Relaxed point defects in InTa7O19 (P-6c2)

Each is one defect in a periodic cell, named by the atoms that it adds and removes. Nearby atoms may have rearranged, and its site needn't be the most stable one. Unless it was free, the lattice is the bulk crystal's, which may come from another functional.

One interstitial N atom (In6NO114Ta42, charge +1), loosely relaxed in r2SCAN:
163
Lattice="9.2849 5.3606 0 0 10.7213 0 0 0 20.0114" pbc="T T T"
In 3.218 5.459 0.016
Ta 3.126 8.894 0.012
In -0.001 10.257 0.041
In 6.035 10.823 0.082
O 8.579 6.845 0.899
O 1.812 4.136 0.987
O 8.219 10.638 1.032
O 5.104 4.87 1.114
O 4.714 9.263 1.125
O 5.578 12.705 1.09
O 7.812 14.476 1.129
O 2.624 7.325 1.168
O 1.961 10.046 1.153
O 9.273 8.883 2.668
O 6.166 10.715 2.653
O 3.135 5.366 2.84
O 0 10.631 2.776
O 1.472 1.752 3.013
O 3.78 3.002 2.978
Ta 1.977 3.728 2.991
O 4.786 7.178 3.044
Ta 5.118 5.28 3.117
O 0.754 5.72 3.138
O 7.009 5.813 3.052
Ta 2.176 7.105 3.142
Ta 8.505 7.104 3.119
O 0.699 8.355 3.07
O 7.027 8.54 3.067
Ta 5.07 9.093 3.142
Ta 1.978 10.532 3.138
Ta 8.126 10.503 3.129
O 3.847 11.131 3.072
Ta 5.303 12.495 3.138
O 7.679 12.461 3.167
Ta 8.124 14.388 3.166
O 6.14 3.571 3.265
O 3.084 8.878 3.334
O 1.893 3.905 4.919
O 4.824 5.111 5
O 2.472 6.938 5.02
O 8.665 7.07 4.973
O 5.143 9.383 5.016
O 7.972 10.37 4.998
O 1.683 10.458 5.015
O 5.51 12.306 5.012
O 8.194 14.725 5.03
O 3.089 8.939 6.734
Ta 1.954 3.746 6.827
O 9.264 8.919 6.812
O 6.189 14.28 6.761
O 1.548 1.796 6.942
O 3.842 3.119 6.908
Ta 5.066 5.205 6.883
O 0.771 5.785 6.932
O 6.95 5.82 6.937
Ta 2.235 7.144 6.891
Ta 8.42 7.135 6.923
Ta 5.073 9.068 6.906
Ta 1.979 10.6 6.905
Ta 8.158 10.568 6.92
Ta 5.31 12.507 6.911
O 7.759 12.49 6.949
Ta 8.175 14.426 6.917
O 4.643 7.139 6.959
O 0.748 8.428 6.976
O 6.939 8.441 6.975
O 3.84 11.199 6.986
O 3.084 5.348 7.276
O 6.179 10.714 7.252
O 9.28 16.073 7.274
O 1.632 3.9 8.891
O 5.067 4.823 8.899
O 2.569 7.333 8.905
O 8.732 7.325 8.916
O 4.744 9.27 8.905
O 1.972 10.189 8.902
O 8.161 10.196 8.914
O 5.653 12.692 8.909
O 7.836 14.624 8.911
In 3.084 5.345 9.948
Ta 0.007 3.571 10.031
Ta 6.184 3.579 10.023
Ta 3.097 8.931 10.014
In 0.002 10.718 10.014
In 6.197 10.708 10.041
O 0.551 1.956 11.112
O 4.514 3.933 11.118
O 7.318 4.843 11.107
O 1.151 4.862 11.104
O 3.629 7.317 11.111
O 1.432 9.276 11.104
O 7.633 9.288 11.134
O 4.225 10.188 11.116
O 6.711 12.694 11.116
O 9.282 5.367 12.746
O 3.11 5.372 12.84
O 6.193 10.737 12.792
O 2.323 3.079 13.048
O 5.502 5.923 12.995
O 4.622 12.498 13.048
Ta 0.828 1.781 13.138
Ta 4.171 3.677 13.108
Ta 1.128 5.238 13.106
Ta 7.317 5.231 13.126
O 1.478 7.153 13.066
Ta 4.016 7.152 13.1
O 7.784 7.175 13.118
O 5.45 8.526 13.129
Ta 1.11 9.081 13.107
Ta 4.212 10.559 13.142
O 2.312 11.183 13.102
O 8.506 11.182 13.097
Ta 7.04 12.53 13.131
O 8.504 13.851 13.058
O 0.027 3.594 13.152
O 6.167 3.607 13.245
O 3.095 8.919 13.218
Ta 7.339 9.133 13.201
O 4.171 3.985 15.005
O 1.269 4.996 15.02
O 7.557 5.119 15.023
O 3.805 6.997 14.996
O 1.085 9.383 14.99
O 4.407 10.488 15.021
O 6.815 12.393 15.01
O 0.622 1.793 15.092
O 7.451 9.299 15.107
O 6.178 3.575 16.738
O 1.602 7.128 16.821
O 3.116 8.947 16.764
Ta 4.178 3.674 16.878
Ta 1.178 5.2 16.891
Ta 7.279 5.238 16.902
Ta 3.973 7.165 16.875
Ta 1.147 9.087 16.865
Ta 4.19 10.595 16.923
O 8.528 11.087 16.905
Ta 7.126 12.526 16.888
Ta 0.776 1.776 16.959
O 2.211 3.201 16.954
O 5.524 5.973 16.989
O 7.86 7.21 17.006
O 5.451 8.533 17.014
Ta 7.3 9.153 17.042
O 2.239 11.158 17
O 4.416 12.525 17.009
O 8.6 13.735 16.976
O 6.148 10.813 17.095
O 3.16 5.367 17.211
O 9.248 16.036 17.219
O 0.033 3.599 17.666
O 4.541 3.956 18.882
O 7.321 4.72 18.882
O 3.688 7.333 18.911
O 1.442 9.124 18.897
O 4.166 10.238 18.92
O 6.649 12.703 18.852
O 1.215 5.408 18.952
O 7.327 9.559 19.011
O 0.697 1.466 19.174
Ta 0.006 4.223 19.887
Ta 6.143 3.555 19.996
N 9.228 7.635 19.999

One interstitial N atom (In6NO114Ta42, charge +3), loosely relaxed in r2SCAN:
163
Lattice="9.2849 5.3606 0 0 10.7213 0 0 0 20.0114" pbc="T T T"
In 3.251 5.473 0.04
N 9.243 7.516 0.009
In 9.28 15.372 0.027
In 6.027 10.814 0.064
O 8.511 6.872 0.794
O 1.672 4.057 0.883
O 8.276 10.781 1.018
O 5.107 4.862 1.112
O 2.615 7.319 1.133
O 4.723 9.251 1.127
O 1.941 10.043 1.102
O 5.546 12.692 1.097
O 7.783 14.408 1.151
O 3.086 5.334 2.714
O 9.2 8.891 2.685
O 6.161 10.719 2.66
O 9.228 16.034 2.686
O 1.397 1.767 3.007
O 3.735 3.041 2.987
O 3.772 11.151 3.03
Ta 1.894 3.744 3.058
Ta 5.074 5.225 3.129
O 0.77 5.712 3.133
O 6.964 5.802 3.09
Ta 2.216 7.112 3.14
O 4.674 7.139 3.062
O 0.742 8.436 3.058
O 6.966 8.463 3.082
Ta 5.069 9.061 3.139
Ta 1.915 10.504 3.128
Ta 5.201 12.486 3.123
Ta 8.455 7.108 3.246
Ta 8.115 10.562 3.159
O 7.769 12.475 3.222
Ta 8.112 14.396 3.188
O 3.078 8.895 3.326
O 6.126 14.255 3.258
O 1.862 3.89 4.931
O 4.762 5.077 4.997
O 2.46 6.905 5.006
O 8.639 7.055 5.041
O 5.133 9.39 5.001
O 7.965 10.341 4.999
O 1.645 10.488 5
O 5.475 12.296 4.99
O 8.197 14.768 5.033
O 3.07 8.935 6.695
O 6.175 14.274 6.744
O 9.247 8.91 6.822
O 3.822 3.103 6.911
Ta 1.942 3.726 6.879
Ta 5.048 5.2 6.886
O 0.761 5.789 6.933
Ta 2.234 7.139 6.89
O 4.614 7.137 6.936
Ta 5.047 9.079 6.893
Ta 1.955 10.587 6.906
Ta 8.156 10.576 6.927
Ta 5.293 12.498 6.891
O 7.759 12.491 6.923
Ta 8.164 14.424 6.919
O 1.544 1.787 6.98
O 6.924 5.814 6.959
Ta 8.377 7.14 7.014
O 0.746 8.441 6.962
O 6.907 8.43 6.998
O 3.83 11.176 6.976
O 6.173 10.715 7.234
O 3.07 5.34 7.278
O 9.26 5.352 7.305
O 1.622 3.905 8.895
O 5.051 4.813 8.895
O 2.574 7.333 8.9
O 4.731 9.273 8.894
O 1.967 10.172 8.903
O 8.153 10.206 8.915
O 5.651 12.683 8.901
O 7.829 14.609 8.911
O 8.693 7.331 8.959
In 3.109 5.368 9.966
Ta 3.107 8.924 10.012
Ta 9.283 8.96 10.038
In 0.002 10.675 10.008
In 6.177 10.72 10.029
Ta 6.178 14.284 10.013
O 0.59 1.964 11.079
O 4.536 3.939 11.128
O 7.325 4.827 11.112
O 1.153 4.883 11.097
O 3.633 7.32 11.123
O 1.443 9.264 11.113
O 7.636 9.301 11.136
O 4.243 10.183 11.123
O 6.706 12.694 11.126
O 0.019 10.729 12.733
O 3.115 5.384 12.843
O 6.205 10.73 12.804
Ta 0.87 1.788 13.046
O 2.347 3.106 13.027
O 5.491 5.882 13.018
O 0.036 3.585 13.137
Ta 4.208 3.709 13.115
Ta 1.137 5.23 13.09
Ta 7.333 5.231 13.111
O 1.497 7.149 13.118
Ta 4.022 7.159 13.12
O 7.78 7.169 13.087
O 5.472 8.502 13.125
Ta 1.118 9.069 13.1
Ta 4.224 10.576 13.132
O 2.349 11.213 13.072
O 8.521 11.182 13.098
O 4.649 12.514 13.071
Ta 7.048 12.524 13.129
O 8.519 13.847 13.066
O 3.108 8.931 13.248
Ta 7.347 9.12 13.182
O 6.197 3.604 13.294
O 0.654 1.8 15.035
O 4.175 4.014 15.02
O 1.261 4.954 15.016
O 7.612 5.143 15.031
O 3.844 6.996 15.023
O 1.092 9.453 14.981
O 4.46 10.469 15.024
O 6.818 12.364 15.023
O 7.491 9.287 15.113
O 1.502 7.155 16.705
Ta 0.822 1.797 16.84
O 6.184 3.595 16.763
Ta 1.192 5.272 16.842
O 3.147 8.925 16.797
Ta 1.169 9.093 16.826
O 2.256 3.17 16.945
Ta 4.185 3.687 16.879
Ta 7.367 5.198 16.895
Ta 4.101 7.164 16.888
Ta 4.218 10.59 16.902
O 8.522 11.097 16.922
Ta 7.091 12.536 16.883
O 5.6 5.962 17.019
O 7.943 7.221 17.011
O 5.525 8.533 17.017
Ta 7.373 9.169 17.016
O 2.277 11.175 16.956
O 4.504 12.525 16.987
O 8.554 13.83 16.958
O 3.16 5.399 17.226
O 6.183 10.788 17.18
O 0.029 10.713 17.327
O 0.108 3.629 17.704
O 4.509 3.954 18.898
O 7.347 4.708 18.928
O 3.735 7.323 18.905
O 1.466 9.053 18.866
O 4.184 10.237 18.918
O 6.655 12.69 18.874
O 1.15 5.636 18.952
O 7.419 9.489 19.085
O 0.682 1.43 19.281
Ta 0.037 4.442 19.844
Ta 6.122 3.537 19.997
Ta 3.15 8.885 20.006

One interstitial N atom (In6NO114Ta42, charge -2, atomic moments summing to 0.8 μB), loosely relaxed in r2SCAN:
163
Lattice="9.2849 5.3606 0 0 10.7213 0 0 0 20.0114" pbc="T T T"
In 0.025 0.014 0.028
Ta 3.087 8.956 0.005
In 6.161 10.7 0.006
Ta 6.298 14.234 0.018
N 2.22 3.679 0.753
O 5.232 4.821 1.101
O 8.749 7.316 1.108
O 2.549 7.458 1.144
O 4.718 9.293 1.146
O 1.987 10.24 1.094
O 7.995 10.188 1.117
O 5.683 12.677 1.122
O 7.946 14.616 1.089
O 1.095 4.36 1.308
O 0.014 0.035 2.746
O 3.068 5.366 2.679
O 6.18 10.709 2.836
O 1.573 1.813 2.981
Ta 1.974 3.7 3.019
O 4.627 7.125 3.04
O 6.896 8.37 3.045
O 7.754 12.55 3.033
O 3.935 3.175 3.112
Ta 5.042 5.175 3.108
O 6.979 5.761 3.078
Ta 2.245 7.161 3.11
Ta 8.411 7.167 3.114
O 0.801 8.549 3.073
Ta 5.081 9.066 3.133
Ta 1.981 10.572 3.124
Ta 8.179 10.639 3.119
O 3.835 11.235 3.057
Ta 5.339 12.512 3.141
Ta 8.179 14.508 3.148
O 0.72 5.94 3.196
O 3.109 8.952 3.332
O 6.218 14.29 3.299
O 9.248 8.96 3.373
O 2.121 3.946 4.942
O 4.832 5.154 5.005
O 8.635 6.913 5.002
O 2.497 6.96 5.002
O 5.113 9.369 5.024
O 7.837 10.486 5.004
O 1.735 10.553 5.017
O 5.578 12.326 5.028
O 8.272 14.698 5.033
O 0.025 3.506 6.66
O 6.258 3.613 6.722
O 3.036 8.956 6.726
Ta 1.998 3.77 6.816
O 3.936 3.162 6.935
Ta 5.074 5.205 6.894
O 0.806 5.712 6.87
Ta 2.268 7.123 6.873
Ta 8.385 7.116 6.877
O 4.613 7.172 6.944
O 6.971 8.532 6.94
Ta 5.037 9.11 6.91
Ta 8.158 10.494 6.88
Ta 2.028 10.675 6.905
Ta 5.406 12.532 6.913
Ta 8.241 14.372 6.92
O 1.692 1.828 6.988
O 6.893 5.92 7.001
O 0.711 8.285 7.007
O 3.932 11.172 6.972
O 7.706 12.454 6.963
O 0.026 10.702 7.179
O 3.113 5.359 7.271
O 6.196 10.707 7.414
O 1.745 3.877 8.892
O 5.07 4.917 8.929
O 2.51 7.261 8.918
O 8.806 7.289 8.866
O 4.618 9.18 8.88
O 8.339 10.114 8.857
O 1.937 10.189 8.889
O 5.673 12.852 8.884
O 7.88 14.671 8.894
Ta 0.089 3.52 9.971
Ta 6.205 3.635 10.016
In 3.1 5.336 9.971
Ta 3.035 8.883 9.996
In 0.014 10.711 10.028
In 6.214 10.709 9.974
O 0.609 1.893 11.096
O 4.532 3.937 11.14
O 1.186 4.789 11.132
O 7.341 4.903 11.11
O 3.604 7.276 11.135
O 1.365 9.215 11.106
O 7.787 9.165 11.118
O 4.063 10.094 11.144
O 6.744 12.847 11.144
O 6.192 10.704 12.602
O 3.112 5.337 12.838
O 0.01 10.687 12.766
O 2.366 2.997 13.033
O 5.515 5.909 13.049
O 1.431 7.13 13.022
O 5.432 8.508 13.03
O 8.481 11.128 13.042
Ta 0.847 1.741 13.128
Ta 4.175 3.644 13.112
Ta 1.115 5.226 13.11
Ta 7.338 5.184 13.142
Ta 4.019 7.109 13.101
O 7.796 7.145 13.068
Ta 1.117 9.061 13.132
Ta 7.354 9.089 13.061
Ta 4.225 10.493 13.09
O 2.332 11.101 13.079
O 4.668 12.45 13.057
Ta 7.012 12.497 13.101
O 8.481 13.84 13.104
O 0.051 3.559 13.318
O 6.16 3.588 13.309
O 3.091 8.858 13.319
O 0.7 1.541 15.015
O 4.161 3.982 15.007
O 1.416 5.084 14.994
O 7.596 5.135 15.022
O 3.732 6.935 15.013
O 1.065 9.275 15.035
O 7.219 9.338 14.966
O 4.474 10.441 15.003
O 6.813 12.272 14.987
O 9.27 8.824 16.674
O 6.279 14.289 16.68
O 3.042 8.94 16.819
Ta 7.3 9.084 16.838
Ta 0.955 1.727 16.905
Ta 4.285 3.729 16.885
Ta 1.135 5.093 16.886
Ta 7.29 5.275 16.908
O 5.356 5.755 16.935
O 1.609 7.05 16.938
Ta 3.887 7.131 16.883
O 5.354 8.49 16.907
Ta 1.041 8.959 16.915
Ta 4.245 10.525 16.882
O 8.483 11.049 16.855
Ta 7.021 12.445 16.879
O 4.724 12.509 16.94
O 2.338 3.171 16.955
O 7.561 7.149 16.973
O 2.465 11.299 17.014
O 8.575 13.622 17.022
O 0.016 10.676 17.139
O 6.187 10.685 17.299
O 3.102 5.316 17.451
O 0.451 1.883 18.841
O 0.853 4.806 18.82
O 4.753 3.846 18.854
O 7.392 4.816 18.873
O 7.535 9.183 18.903
O 1.416 9.268 18.901
O 4.242 10.21 18.93
O 6.794 12.632 18.916
O 3.693 7.333 18.952
In 3.348 5.335 19.897
Ta 9.188 8.926 19.939

One interstitial N atom (In6NO114Ta42, atomic moments summing to 0.8 μB), loosely relaxed in r2SCAN:
163
Lattice="9.2849 5.3606 0 0 10.7213 0 0 0 20.0114" pbc="T T T"
Ta 3.191 8.894 0.033
Ta 6.13 14.251 0.007
Ta 0.042 3.664 0.155
O 7.848 7.497 0.737
N 9.059 6.939 0.828
O 1.885 3.975 1.005
O 8.099 10.451 1.02
O 5.077 4.841 1.114
O 2.632 7.289 1.145
O 4.804 9.253 1.129
O 5.626 12.646 1.096
O 7.841 14.494 1.113
O 2.036 10.075 1.162
O 0.013 3.506 2.512
O 0.044 10.642 2.812
O 6.169 10.701 2.782
O 3.147 5.366 2.858
O 3.827 3.042 3.018
O 7.042 5.814 3.019
O 4.829 7.16 3.041
O 0.699 8.308 3.027
O 1.509 1.776 3.111
Ta 2.012 3.724 3.056
Ta 5.129 5.259 3.095
O 0.782 5.682 3.093
Ta 2.193 7.104 3.121
Ta 8.14 10.504 3.075
Ta 2.03 10.564 3.126
O 3.862 11.171 3.068
Ta 5.353 12.497 3.119
O 7.697 12.452 3.111
Ta 8.167 14.391 3.124
O 6.185 3.573 3.233
Ta 8.509 7.103 3.151
O 7.065 8.545 3.187
Ta 5.098 9.073 3.151
O 3.108 8.875 3.288
O 1.876 3.917 4.951
O 4.873 5.1 4.989
O 2.467 6.976 5.01
O 8.701 7.094 4.98
O 5.101 9.369 5.031
O 1.744 10.412 5.011
O 8.047 10.373 4.982
O 5.541 12.339 5.011
O 8.198 14.696 5.006
O 0.005 3.562 6.844
O 3.107 8.923 6.805
O 6.198 14.284 6.796
O 3.849 3.096 6.914
Ta 1.981 3.735 6.876
Ta 5.09 5.22 6.878
O 6.983 5.817 6.916
Ta 2.232 7.137 6.894
Ta 8.453 7.139 6.947
Ta 5.095 9.069 6.914
Ta 1.993 10.582 6.898
Ta 8.172 10.57 6.894
Ta 5.327 12.5 6.9
O 7.767 12.496 6.936
Ta 8.181 14.436 6.895
O 1.557 1.785 6.952
O 0.778 5.798 6.956
O 4.693 7.141 6.965
O 0.758 8.435 6.966
O 6.968 8.45 6.965
O 3.856 11.19 6.982
O 3.108 5.352 7.203
O 0.013 10.708 7.22
O 6.197 10.714 7.231
O 1.683 3.915 8.896
O 5.067 4.84 8.892
O 2.582 7.304 8.906
O 8.749 7.302 8.915
O 4.777 9.283 8.92
O 1.958 10.194 8.906
O 8.165 10.205 8.903
O 5.671 12.681 8.909
O 7.864 14.652 8.907
Ta 0.018 3.594 10.038
Ta 6.202 3.584 9.999
In 3.095 5.356 10.023
Ta 3.105 8.94 9.997
In 0.007 0.011 10.054
In 6.215 10.724 10.051
O 0.539 1.994 11.116
O 4.55 3.92 11.106
O 1.119 4.847 11.107
O 7.311 4.844 11.117
O 3.638 7.357 11.11
O 1.453 9.275 11.115
O 7.65 9.28 11.113
O 4.196 10.202 11.11
O 6.74 12.721 11.111
O 0.004 0.013 12.724
O 3.105 5.375 12.713
O 6.191 10.741 12.705
O 5.451 5.859 13.05
O 1.532 7.166 13.046
O 2.323 3.132 13.076
Ta 4.207 3.724 13.114
Ta 7.319 5.232 13.138
Ta 3.972 7.158 13.111
O 7.738 7.169 13.084
O 5.422 8.499 13.053
Ta 1.119 9.086 13.115
Ta 4.217 10.583 13.128
O 2.341 11.204 13.058
O 8.527 11.191 13.079
O 4.626 12.524 13.052
Ta 7.06 12.516 13.128
O 8.525 13.845 13.069
Ta 0.853 1.789 13.166
Ta 1.142 5.222 13.169
Ta 7.309 9.112 13.167
O 0.01 3.594 13.285
O 6.195 3.595 13.283
O 3.099 8.945 13.29
O 0.634 1.607 15.032
O 4.152 4.046 14.995
O 7.614 5.131 15.026
O 1.429 5.185 15.022
O 3.758 6.963 15.004
O 1.077 9.415 15.01
O 7.211 9.385 15.019
O 4.468 10.51 15.017
O 6.82 12.331 15.001
O 9.243 9.021 16.622
O 6.187 14.279 16.702
O 3.151 8.977 16.764
O 2.287 3.193 16.925
Ta 4.205 3.765 16.876
Ta 1.121 5.238 16.949
Ta 7.334 5.178 16.912
Ta 3.948 7.15 16.882
O 1.613 7.205 16.925
Ta 7.277 9.045 16.948
Ta 1.167 9.15 16.882
Ta 4.201 10.657 16.903
Ta 7.106 12.521 16.884
O 8.529 13.945 16.94
Ta 0.81 1.855 16.953
O 5.43 5.782 16.962
O 7.786 7.13 16.969
O 5.461 8.387 16.987
O 2.274 11.179 16.976
O 8.61 11.351 16.962
O 4.512 12.556 16.977
O 6.19 10.751 17.186
O 3.1 5.385 17.367
O 0.016 0.034 17.508
O 0.55 2.368 18.809
O 4.525 3.879 18.91
O 7.243 4.73 18.909
O 1.028 4.982 18.941
O 3.706 7.323 18.936
O 1.505 9.154 18.934
O 7.643 9.368 18.855
O 4.258 10.208 18.911
O 6.69 12.689 18.864
In 3.132 5.38 19.925
In 0 10.307 19.944
In 6.222 10.744 19.956

One interstitial N atom (In6NO114Ta42, charge +2, atomic moments summing to 0.8 μB), loosely relaxed in r2SCAN:
163
Lattice="9.2849 5.3606 0 0 10.7213 0 0 0 20.0114" pbc="T T T"
In 3.238 5.465 0.018
N 9.256 7.575 -0.002
Ta 3.132 8.885 0.011
In 9.282 15.535 0.032
In 6.02 10.824 0.068
O 1.758 4.115 0.927
O 8.578 6.838 0.857
O 8.269 10.737 1.025
O 5.106 4.874 1.113
O 4.715 9.251 1.119
O 1.949 10.035 1.142
O 5.562 12.703 1.086
O 7.801 14.459 1.137
O 2.617 7.31 1.158
O 9.254 8.884 2.626
O 6.163 10.715 2.626
O 3.123 5.349 2.795
O 9.271 15.997 2.766
O 1.44 1.753 3.01
O 3.748 2.981 2.967
Ta 1.956 3.725 3.016
O 4.776 7.179 3.043
Ta 5.115 5.291 3.114
O 0.752 5.703 3.144
O 7.007 5.818 3.054
Ta 2.167 7.096 3.138
O 0.695 8.358 3.063
O 7.022 8.542 3.074
Ta 5.061 9.099 3.143
Ta 1.962 10.514 3.137
Ta 8.113 10.506 3.141
O 3.836 11.115 3.065
Ta 5.28 12.494 3.132
Ta 8.503 7.107 3.163
O 7.674 12.46 3.188
Ta 8.11 14.385 3.174
O 6.123 3.57 3.257
O 3.075 8.87 3.326
O 1.88 3.887 4.916
O 4.807 5.108 4.991
O 2.469 6.923 5.01
O 8.655 7.078 4.991
O 5.142 9.385 5.012
O 7.975 10.362 4.997
O 1.673 10.463 5.01
O 5.491 12.302 5.004
O 8.19 14.736 5.03
O 3.086 8.937 6.719
Ta 1.948 3.741 6.845
O 9.257 8.917 6.816
O 6.184 14.275 6.752
O 3.833 3.115 6.905
Ta 5.061 5.201 6.877
O 0.771 5.783 6.928
O 6.944 5.815 6.938
Ta 2.236 7.143 6.886
O 4.636 7.136 6.949
Ta 5.067 9.067 6.906
Ta 1.972 10.595 6.907
Ta 8.157 10.572 6.926
Ta 5.301 12.503 6.906
O 7.763 12.489 6.945
Ta 8.171 14.424 6.918
O 1.541 1.794 6.953
Ta 8.409 7.135 6.958
O 0.749 8.431 6.968
O 6.93 8.434 6.986
O 3.832 11.196 6.988
O 6.177 10.714 7.237
O 3.081 5.346 7.273
O 9.274 16.071 7.284
O 1.63 3.902 8.89
O 5.061 4.818 8.894
O 2.574 7.332 8.9
O 8.718 7.326 8.931
O 4.74 9.274 8.901
O 1.97 10.181 8.901
O 8.158 10.2 8.915
O 5.653 12.687 8.907
O 7.831 14.619 8.91
In 3.098 5.355 9.944
Ta 0.005 3.58 10.031
Ta 6.181 3.576 10.021
Ta 3.1 8.928 10.012
In 6.186 10.718 10.047
In 9.283 16.059 10.014
O 0.565 1.963 11.102
O 4.517 3.939 11.124
O 7.319 4.836 11.108
O 1.153 4.871 11.101
O 3.63 7.316 11.116
O 1.437 9.272 11.105
O 7.639 9.294 11.138
O 4.229 10.184 11.122
O 6.705 12.699 11.124
O 0.002 0.006 12.729
O 6.197 10.739 12.795
O 3.114 5.377 12.859
O 2.332 3.072 13.032
O 5.518 5.934 12.986
Ta 0.836 1.782 13.104
Ta 4.172 3.675 13.108
Ta 1.128 5.25 13.09
Ta 7.325 5.231 13.124
O 1.465 7.157 13.068
Ta 4.034 7.154 13.1
O 7.798 7.178 13.113
O 5.46 8.533 13.134
Ta 1.114 9.083 13.105
Ta 4.217 10.554 13.146
O 2.317 11.18 13.102
O 8.501 11.179 13.105
O 4.631 12.497 13.061
Ta 7.035 12.536 13.138
O 8.501 13.858 13.07
O 0.038 3.598 13.155
O 3.1 8.915 13.235
Ta 7.351 9.139 13.195
O 6.167 3.614 13.265
O 4.168 3.992 15.011
O 1.267 4.992 15.015
O 7.57 5.13 15.029
O 3.824 6.992 15.001
O 1.083 9.402 14.989
O 4.435 10.486 15.03
O 6.81 12.378 15.023
O 0.631 1.799 15.077
O 7.463 9.29 15.118
O 6.187 3.575 16.747
O 1.615 7.13 16.789
O 3.128 8.951 16.772
Ta 0.785 1.781 16.918
O 2.216 3.205 16.946
Ta 4.188 3.681 16.877
Ta 1.189 5.209 16.866
Ta 7.291 5.234 16.903
Ta 3.987 7.167 16.874
Ta 1.156 9.088 16.854
Ta 4.199 10.601 16.923
O 8.531 11.078 16.898
Ta 7.133 12.524 16.892
O 5.532 5.966 16.996
O 7.882 7.217 17.016
O 5.472 8.53 17.023
Ta 7.318 9.154 17.031
O 2.244 11.167 16.992
O 4.43 12.529 17.01
O 8.608 13.734 16.98
O 3.158 5.37 17.246
O 6.162 10.804 17.155
O 9.259 16.043 17.242
O 0.058 3.607 17.694
O 4.531 3.952 18.893
O 7.33 4.713 18.89
O 3.701 7.329 18.913
O 1.449 9.101 18.887
O 4.165 10.239 18.923
O 6.658 12.699 18.861
O 1.151 5.529 18.956
O 7.387 9.536 19.065
O 0.696 1.45 19.199
Ta 0.023 4.344 19.881
Ta 6.137 3.548 19.998

One interstitial Co atom (CoIn6O114Ta42, charge +3, atomic moments summing to 3.8 μB), loosely relaxed in r2SCAN:
163
Lattice="9.2849 5.3606 0 0 10.7213 0 0 0 20.0114" pbc="T T T"
In 3.131 5.194 0.022
In 9.252 5.433 0.038
Co 3.911 11.254 0.939
O 2.222 10.484 1.015
O 5.269 12.5 1.003
O 1.724 3.839 1.092
O 5.071 4.751 1.112
O 8.732 7.364 1.071
O 2.487 7.554 1.095
O 4.669 9.369 1.064
O 8.205 10.216 1.053
O 7.735 14.542 1.101
O 9.278 5.37 2.516
O 3.065 5.375 2.651
O 6.207 10.724 2.706
O 6.999 5.79 3.04
O 0.67 6.007 2.974
O 4.704 7.18 2.952
O 6.978 8.47 3.036
O 0.78 8.611 3.049
O 3.871 11.152 2.986
O 7.639 12.561 3.033
O 1.515 1.743 3.077
O 3.857 3.008 3.085
Ta 2.06 3.638 3.125
Ta 5.067 5.283 3.09
Ta 2.203 7.171 3.064
Ta 8.457 7.184 3.11
Ta 5.09 9.103 3.134
Ta 8.187 10.603 3.09
Ta 8.118 14.525 3.112
O 0.047 3.62 3.194
Ta 1.892 10.497 3.193
Ta 5.439 12.506 3.242
O 6.143 3.6 3.258
O 3.103 8.941 3.282
O 2.024 4.041 4.972
O 4.781 5.15 4.958
O 2.431 6.986 4.952
O 8.659 6.961 4.977
O 5.128 9.381 4.99
O 1.694 10.521 5.026
O 7.919 10.506 4.971
O 5.51 12.258 5.048
O 8.221 14.753 4.983
O 9.265 8.943 6.715
O 3.089 8.965 6.713
O 6.183 14.289 6.675
Ta 2.24 7.166 6.847
O 3.85 3.139 6.949
Ta 1.956 3.765 6.872
Ta 5.062 5.215 6.867
O 0.771 5.818 6.929
O 6.944 5.817 6.932
Ta 8.416 7.149 6.882
O 4.637 7.155 6.919
O 6.933 8.448 6.94
O 0.753 8.465 6.946
Ta 5.076 9.082 6.901
Ta 8.162 10.605 6.875
Ta 8.17 14.458 6.893
O 1.556 1.817 6.954
Ta 1.981 10.616 6.955
O 3.841 11.221 7.004
Ta 5.306 12.53 6.975
O 7.754 12.524 6.967
O 3.087 5.38 7.257
O 9.278 5.371 7.277
O 6.183 10.725 7.268
O 1.645 3.931 8.889
O 5.075 4.828 8.882
O 8.752 7.35 8.889
O 2.572 7.357 8.886
O 4.738 9.266 8.898
O 1.972 10.205 8.922
O 8.164 10.196 8.892
O 5.643 12.71 8.923
O 7.815 14.646 8.891
Ta 0.007 3.584 9.99
Ta 6.186 3.6 10.027
In 3.091 5.364 9.973
In 9.279 5.374 9.999
Ta 3.092 8.91 10.018
In 6.199 10.709 9.995
O 0.517 1.965 11.106
O 4.53 3.945 11.116
O 1.141 4.823 11.118
O 7.323 4.854 11.109
O 3.629 7.307 11.118
O 1.428 9.261 11.113
O 7.632 9.29 11.113
O 4.239 10.193 11.111
O 6.725 12.685 11.107
O 3.102 5.36 12.818
O 0.001 10.715 12.773
O 6.192 10.724 12.789
O 8.538 11.207 13.045
Ta 0.866 1.781 13.101
O 2.328 3.105 13.063
Ta 4.203 3.704 13.122
Ta 1.12 5.211 13.121
Ta 7.307 5.215 13.111
O 5.434 5.846 13.115
Ta 3.946 7.141 13.13
O 7.717 7.144 13.055
O 1.543 7.15 13.063
O 5.421 8.472 13.063
Ta 1.119 9.076 13.11
Ta 7.299 9.066 13.093
Ta 4.218 10.566 13.101
O 2.338 11.183 13.053
O 4.616 12.496 13.084
Ta 7.066 12.502 13.096
O 8.53 13.833 13.09
O 3.099 8.936 13.197
O 6.195 14.293 13.215
O 9.283 8.932 13.286
O 0.636 1.564 15
O 4.221 3.952 15.022
O 1.377 5.123 15.019
O 7.571 5.071 15.012
O 7.268 9.405 15.001
O 6.829 12.36 15.021
O 3.707 7.134 15.068
O 1.191 9.276 15.064
O 4.378 10.366 15.05
O 0.07 3.58 16.739
Ta 7.36 9.072 16.846
Ta 0.845 1.739 16.867
Ta 4.148 3.599 16.884
O 6.159 3.594 16.894
Ta 7.334 5.196 16.868
Ta 1.097 5.289 16.887
Ta 4.004 7.074 16.922
O 7.768 7.158 16.905
O 5.383 8.566 16.946
Ta 1.116 9.114 16.924
Ta 4.261 10.482 16.909
O 2.302 11.004 16.911
O 4.722 12.413 16.931
Ta 7.015 12.514 16.874
O 2.401 2.882 16.979
O 5.514 5.944 16.969
O 1.531 7.188 16.98
O 8.515 11.216 16.96
O 8.489 13.887 16.966
O 3.103 5.298 17.142
O 9.27 5.359 17.351
O 6.237 10.7 17.401
O 3.114 8.868 17.496
O 0.582 1.963 18.906
O 4.483 3.867 18.887
O 1.188 4.814 18.877
O 7.264 4.939 18.946
O 7.72 9.203 18.866
O 3.709 7.051 19.021
O 6.796 12.698 18.991
O 1.236 9.239 19.104
O 4.19 10.465 19.052
Ta 3.038 8.787 19.731
In 6.442 10.681 19.82
Ta 6.222 3.631 19.904
Ta 0.065 3.549 19.993
